Relaxed structures from a DFT study of the asymmetric 48.6° grain boundary (2 -5 0)/(-14 -1 8) (Σ87) in L12 Al3Sc

They can include metastable forms and reference structures, such as a clean host or a free molecule. Learned potentials proposed many of the starting structures, and made any amorphous part.

A form of the boundary (360 Al and 120 Sc atoms), relaxed in r2SCAN:
480
Lattice="12.2598 0 -0.0051 0 22.0071 0.0163 3.609 10.3301 31.285" pbc="T T T"
Al 6.13 0 0
Al 10.193 0.021 -0.004
Al 8.171 11.009 0.003
Sc 2.045 6.449 0.365
Sc 6.106 6.445 0.378
Sc 10.219 6.445 0.357
Al 4.097 17.461 0.386
Al 8.175 17.458 0.376
Al 12.262 17.455 0.421
Al 12.257 1.886 0.745
Al 4.098 1.897 0.767
Al 8.162 1.895 0.764
Al 2.047 12.909 0.776
Al 6.144 12.899 0.759
Al 10.217 12.897 0.766
Al 8.16 8.343 1.123
Sc 10.22 19.357 1.133
Al 4.068 8.354 1.163
Al 12.27 8.353 1.155
Sc 6.123 19.35 1.152
Sc 2.053 19.363 1.158
Al 2.045 3.787 1.502
Al 6.127 3.779 1.523
Al 10.208 3.783 1.489
Al 4.097 14.797 1.532
Al 8.191 14.794 1.531
Al 12.262 14.761 1.503
Sc 6.119 10.244 1.913
Sc 10.221 10.24 1.887
Sc 2.037 10.264 1.915
Al 4.092 21.245 1.885
Al 8.171 21.236 1.921
Al 12.26 21.234 1.928
Al 8.161 5.685 2.241
Al 12.266 5.7 2.239
Al 4.069 5.697 2.293
Al 2.081 16.705 2.312
Al 6.131 16.686 2.275
Al 10.188 16.719 2.338
Al 4.088 12.15 2.635
Sc 2.048 1.117 2.653
Sc 6.128 1.132 2.701
Sc 10.209 1.125 2.652
Al 8.191 12.137 2.679
Al 12.254 12.149 2.664
Al 10.215 7.6 2.983
Al 8.201 18.541 3.022
Al 2.059 7.616 3.083
Al 6.085 7.593 3.05
Al 4.06 18.585 3.082
Al 12.262 18.606 3.079
Al 8.184 3.035 3.423
Al 12.248 3.021 3.375
Sc 6.19 14.044 3.415
Al 4.082 3.018 3.472
Sc 2.033 14.048 3.463
Sc 10.203 14.068 3.454
Al 8.156 9.488 3.78
Al 12.288 9.533 3.826
Al 10.228 20.436 3.838
Al 6.108 20.487 3.825
Al 4.017 9.525 3.889
Al 12.269 16.028 3.894
Al 2.064 20.455 3.865
Sc 2.023 4.899 4.119
Sc 6.125 4.937 4.144
Sc 10.228 4.955 4.107
Al 4.077 15.911 4.192
Al 8.184 15.935 4.25
Al 6.126 11.393 4.546
Al 10.188 11.424 4.599
Al 4.084 22.308 4.568
Al 8.203 22.388 4.578
Al 12.243 22.358 4.573
Al 2.027 11.426 4.657
Al 8.173 6.83 4.82
Al 12.261 6.867 4.852
Sc 6.08 17.831 4.882
Al 4.022 6.84 5.078
Sc 2.007 17.749 5.126
Al 4.19 13.208 5.173
Sc 10.388 17.693 5.245
Al 1.939 2.265 5.278
Al 10.256 2.251 5.332
Al 12.177 13.131 5.276
Al 6.185 2.364 5.405
Al 8.164 19.706 5.431
Al 8.266 13.318 5.52
Sc 10.266 8.721 5.584
Al 12.287 19.837 5.559
Sc 6.032 8.757 5.677
Al 4.103 19.693 5.813
Sc 1.97 8.795 5.907
Al 12.195 4.154 5.956
Al 8.251 4.256 6.046
Al 5.964 15.215 6.065
Al 4.138 4.26 6.287
Al 8.124 10.723 6.338
Al 12.613 15.501 6.345
Sc 6.237 21.609 6.541
Al 12.1 10.771 6.574
Sc 2.099 21.568 6.588
Al 1.787 6.053 6.674
Al 7.993 17.028 6.749
Sc 10.086 21.449 6.664
Al 6.252 6.027 6.813
Al 3.985 10.703 6.838
Al 3.969 23.634 6.842
Al 10.376 6.107 6.882
Al 9.982 15.001 6.882
Al 4.284 17.179 6.989
Sc 2.244 13.25 7.062
Al 12.256 23.411 7.098
Al 8.308 23.792 7.059
Sc 6.033 12.563 7.205
Al 8.148 7.822 7.255
Al 12.498 18.171 7.504
Sc 1.72 3.535 7.973
Al 11.96 8.234 7.976
Al 11.886 13.071 8.043
Al 8.012 19.59 7.972
Sc 10.553 3.355 8.22
Al 9.691 9.764 8.182
Al 7.443 14.805 8.164
Al 2.294 16.122 8.156
Al 5.985 24.134 8.249
Sc 3.901 6.691 8.319
Al 5.38 19.231 8.338
Al 9.97 17.753 8.372
Al 8.402 5.366 8.492
Al 1.723 10.927 8.631
Al 12.478 20.824 8.617
Sc 6.631 9.783 8.716
Al 4.496 14.483 8.717
Sc 9.194 12.645 8.796
Al 8.004 22.144 8.97
Sc 11.931 15.777 9.142
Al 5.838 4.757 9.176
Sc 2.489 18.891 9.18
Al 3.195 23.625 9.208
Al 1.196 6.208 9.289
Al 7.255 17.329 9.316
Al 3.869 9.305 9.495
Al 10.021 20.389 9.562
Al 8.532 7.837 9.748
Al 11.429 10.873 9.744
Sc 5.191 21.793 9.707
Al 1.74 13.839 9.82
Al 12.644 23.433 9.756
Al 6.642 12.339 9.939
Al 4.543 16.952 9.943
Al 9.291 15.407 10.049
Sc 7.917 24.944 10.009
Al 3.245 4.412 10.147
Sc 10.689 6.014 10.137
Al 5.884 7.469 10.347
Al 12.02 18.498 10.266
Sc 13.402 8.882 10.472
Sc 3.861 12.017 10.468
Al 7.236 19.943 10.537
Al 2.396 21.456 10.471
Al 10.043 23.065 10.586
Al 8.635 10.499 10.689
Al 12.683 4.015 10.802
Al 11.289 13.488 10.789
Sc 6.552 15.042 10.911
Al 1.802 16.574 10.939
Al 5.222 24.485 10.928
Al 7.935 5.564 11.172
Al 3.189 7.072 11.172
Sc 9.32 18.076 11.226
Al 4.5 19.559 11.24
Al 10.653 8.618 11.356
Al 5.867 10.127 11.475
Al 13.411 11.609 11.544
Sc 12.007 21.128 11.514
Al 7.251 22.626 11.613
Al 8.624 13.139 11.698
Al 3.824 14.661 11.696
Al 10.039 25.661 11.73
Sc 2.462 24.135 11.77
Al 11.341 16.183 11.944
Sc 5.22 5.176 12.01
Al 12.702 6.673 12.078
Al 6.569 17.678 12.076
Al 1.794 19.196 12.132
Al 3.185 9.749 12.308
Al 9.296 20.745 12.337
Sc 7.905 8.234 12.359
Sc 10.674 11.251 12.53
Al 4.513 22.211 12.482
Al 5.859 12.77 12.559
Sc 13.384 14.291 12.65
Al 12.012 23.775 12.596
Al 2.477 4.803 12.838
Al 8.612 15.795 12.831
Al 7.265 25.283 12.751
Sc 3.836 17.304 12.885
Al 9.988 6.317 12.981
Al 5.184 7.851 13.104
Al 11.338 18.831 13.101
Al 12.716 9.366 13.244
Sc 6.556 20.325 13.236
Al 7.924 10.895 13.393
Al 3.172 12.401 13.423
Al 1.802 21.852 13.352
Sc 9.307 23.396 13.463
Al 10.666 13.918 13.603
Al 4.52 24.892 13.647
Al 5.869 15.418 13.695
Sc 12.028 26.42 13.707
Al 13.381 16.934 13.832
Al 7.236 5.94 13.911
Sc 2.477 7.458 13.975
Al 8.609 18.446 14.001
Al 9.994 8.98 14.149
Al 3.826 19.942 14.095
Sc 5.202 10.502 14.252
Al 11.33 21.49 14.255
Al 12.726 12.031 14.36
Al 6.558 22.992 14.372
Sc 7.928 13.542 14.493
Al 1.798 24.527 14.513
Al 3.153 15.043 14.586
Al 9.308 26.051 14.597
Al 4.51 5.554 14.769
Sc 10.661 16.565 14.762
Al 12.022 7.077 14.875
Al 5.87 18.055 14.864
Sc 13.369 19.581 14.994
Al 7.236 8.606 15.054
Al 2.486 10.127 15.112
Al 8.616 21.096 15.122
Al 9.984 11.653 15.274
Sc 3.821 22.601 15.261
Al 5.194 13.155 15.367
Al 11.346 24.144 15.373
Al 12.707 14.676 15.518
Sc 6.57 25.665 15.511
Al 14.058 5.177 15.634
Al 7.928 16.18 15.639
Sc 9.285 6.696 15.768
Al 3.149 17.685 15.761
Al 4.51 8.216 15.906
Al 10.662 19.205 15.912
Sc 12.035 9.76 16.018
Al 5.872 20.707 16.005
Al 7.24 11.265 16.157
Al 13.369 22.233 16.167
Al 8.62 23.755 16.225
Sc 2.486 12.779 16.284
Al 9.986 14.305 16.415
Al 3.834 25.283 16.403
Sc 5.195 15.795 16.517
Al 11.346 26.807 16.51
Al 6.548 6.309 16.682
Al 12.703 17.317 16.693
Al 14.058 7.833 16.766
Sc 7.928 18.819 16.786
Al 9.298 9.369 16.907
Al 3.13 20.33 16.919
Al 4.526 10.87 17.024
Sc 10.654 21.858 17.026
Al 5.862 23.38 17.13
Al 12.03 12.419 17.184
Al 7.246 13.914 17.278
Sc 13.379 24.902 17.304
Al 2.474 15.426 17.447
Al 8.619 26.42 17.367
Sc 3.828 5.941 17.572
Al 11.335 7.468 17.632
Al 9.987 16.942 17.584
Al 5.189 18.442 17.676
Sc 6.549 8.964 17.816
Al 14.054 10.508 17.927
Al 12.684 19.959 17.856
Al 7.932 21.465 17.885
Sc 9.3 12.036 18.043
Al 3.14 22.995 18.035
Al 4.518 13.53 18.178
Al 10.672 24.51 18.174
Al 5.868 26.043 18.298
Sc 12.02 15.056 18.394
Al 7.244 16.566 18.448
Al 13.379 27.558 18.441
Al 8.591 7.078 18.528
Sc 2.472 18.069 18.629
Al 3.844 8.586 18.682
Al 9.997 19.591 18.72
Sc 5.182 21.109 18.749
Al 11.343 10.149 18.796
Al 6.56 11.615 18.942
Sc 7.951 24.127 18.92
Al 12.671 22.611 18.971
Al 14.062 13.164 19.147
Al 9.286 14.682 19.203
Al 3.154 25.687 19.201
Al 4.515 16.177 19.335
Sc 10.636 27.184 19.269
Al 5.817 6.699 19.549
Sc 13.394 8.226 19.509
Al 12.032 17.7 19.583
Al 7.232 19.222 19.581
Al 8.605 9.734 19.665
Al 2.445 20.751 19.735
Sc 3.849 11.232 19.765
Al 9.989 22.233 19.803
Al 5.203 23.742 19.923
Al 11.356 12.802 20.039
Sc 6.536 14.284 20.053
Al 12.667 25.288 20.107
Al 7.921 26.796 20.107
Al 14.054 15.786 20.34
Al 10.633 7.875 20.351
Sc 9.304 17.318 20.368
Al 4.566 18.872 20.49
Al 3.173 28.346 20.477
Al 7.22 21.862 20.589
Al 5.813 9.295 20.693
Al 8.62 12.417 20.742
Al 13.46 10.905 20.808
Sc 11.994 20.343 20.811
Sc 2.454 23.478 20.807
Al 9.972 24.892 20.932
Al 3.836 13.862 21.013
Sc 5.167 26.346 21.142
Al 12.61 27.949 21.132
Al 6.564 16.953 21.23
Sc 7.939 7.416 21.27
Al 11.313 15.409 21.336
Al 9.214 20.021 21.34
Al 3.211 8.928 21.523
Al 14.116 18.521 21.459
Al 4.426 21.488 21.534
Al 7.324 24.524 21.531
Sc 10.664 10.568 21.572
Al 5.835 11.971 21.717
Al 11.987 23.056 21.784
Al 8.601 15.032 21.963
Al 14.659 26.152 21.99
Al 12.661 8.735 22.071
Sc 13.367 13.47 22.098
Sc 3.924 16.584 22.137
Al 10.018 27.603 22.102
Al 7.851 10.216 22.309
Sc 6.661 19.715 22.483
Al 11.36 17.877 22.562
Al 14.132 21.433 22.648
Sc 9.225 22.578 22.563
Al 3.378 11.536 22.662
Al 7.453 26.995 22.787
Al 10.476 13.129 22.941
Al 5.886 14.608 22.907
Al 9.871 8.227 23.03
Sc 11.955 25.67 22.959
Al 13.562 16.239 23.123
Al 8.412 17.555 23.115
Al 6.165 22.596 23.097
Sc 5.303 29.006 23.059
Al 3.97 19.289 23.236
Al 7.844 12.77 23.306
Al 3.896 24.126 23.303
Sc 14.136 28.825 23.306
Al 3.358 14.19 23.775
Al 7.708 24.538 24.024
Sc 9.822 19.797 24.074
Al 7.548 8.568 24.22
Al 3.6 8.949 24.18
Sc 13.612 19.11 24.217
Al 11.572 15.182 24.29
Al 11.887 8.726 24.437
Al 5.874 17.359 24.397
Al 11.871 21.657 24.441
Al 5.48 26.254 24.397
Al 7.863 15.333 24.53
Al 9.604 26.333 24.466
Sc 5.77 10.911 24.614
Al 14.069 26.307 24.604
Sc 9.619 10.752 24.738
Sc 13.757 10.792 24.691
Al 3.756 21.589 24.704
Al 3.243 16.859 24.934
Al 7.731 21.638 24.941
Al 11.718 28.1 24.992
Al 9.892 17.145 25.214
Al 7.605 28.105 25.232
Al 3.66 28.206 25.323
Sc 13.886 23.565 25.372
Al 11.753 12.668 25.466
Sc 9.824 23.603 25.602
Al 3.569 12.523 25.719
Sc 5.59 23.64 25.695
Al 7.692 12.654 25.848
Al 7.589 19.043 25.759
Al 9.671 29.996 25.874
Al 5.6 30.109 25.947
Sc 5.468 14.667 26.034
Al 3.679 19.229 26.003
Al 13.917 30.096 26.001
Al 11.665 19.153 26.106
Sc 13.849 14.612 26.153
Al 11.834 25.52 26.201
Sc 9.776 14.53 26.396
Al 3.595 25.493 26.427
Al 7.683 25.53 26.459
Al 13.829 20.934 26.622
Al 3.613 10.002 26.706
Al 7.652 9.972 26.701
Al 11.772 10.053 26.71
Al 5.668 20.936 26.68
Al 9.73 20.967 26.733
Al 7.672 16.425 27.029
Al 11.779 16.449 27.087
Sc 9.731 27.423 27.135
Sc 5.628 27.405 27.172
Sc 13.833 27.462 27.16
Al 5.628 11.924 27.44
Al 13.792 11.905 27.414
Al 3.587 16.332 27.385
Al 11.839 22.835 27.39
Al 9.748 11.873 27.453
Al 3.567 22.827 27.453
Al 7.699 22.872 27.499
Sc 5.653 18.292 27.825
Sc 13.823 18.312 27.816
Al 11.773 29.342 27.807
Sc 9.666 18.316 27.864
Al 3.608 29.339 27.904
Al 7.672 29.325 27.856
Al 3.594 13.755 28.2
Al 11.796 13.775 28.197
Al 13.797 24.744 28.196
Al 9.771 24.767 28.229
Al 7.655 13.819 28.257
Al 5.64 24.76 28.296
Al 3.602 20.211 28.615
Al 7.665 20.223 28.6
Al 11.768 20.21 28.644
Sc 5.647 31.236 28.626
Sc 9.727 31.228 28.578
Sc 13.807 31.243 28.626
Al 5.668 15.641 28.941
Al 9.725 15.674 29.004
Al 13.774 15.656 28.966
Al 3.59 26.66 29.04
Al 7.695 26.675 29.038
Al 11.786 26.663 28.985
Al 3.596 11.127 29.351
Al 7.685 11.125 29.358
Al 11.764 11.115 29.394
Sc 5.635 22.121 29.392
Sc 9.736 22.116 29.366
Sc 13.819 22.096 29.364
Al 7.664 17.566 29.748
Al 11.759 17.563 29.747
Al 3.594 17.6 29.776
Al 5.648 28.577 29.79
Al 9.729 28.582 29.756
Al 13.811 28.573 29.777
Sc 5.635 13.003 30.146
Sc 9.733 13.011 30.127
Sc 13.803 12.997 30.121
Al 3.585 24.007 30.124
Al 11.788 24.006 30.116
Al 7.696 24.017 30.156
Al 5.639 19.464 30.512
Al 9.711 19.461 30.52
Al 13.809 19.451 30.503
Al 3.599 30.474 30.534
Al 7.694 30.465 30.514
Al 11.758 30.464 30.512
Al 3.594 14.906 30.858
Al 7.681 14.902 30.903
Al 11.759 14.899 30.893
Sc 5.637 25.915 30.922
Sc 9.749 25.915 30.9
Sc 13.811 25.911 30.914
Al 5.663 10.332 31.267
Al 3.609 21.334 31.285
Al 7.684 21.351 31.276
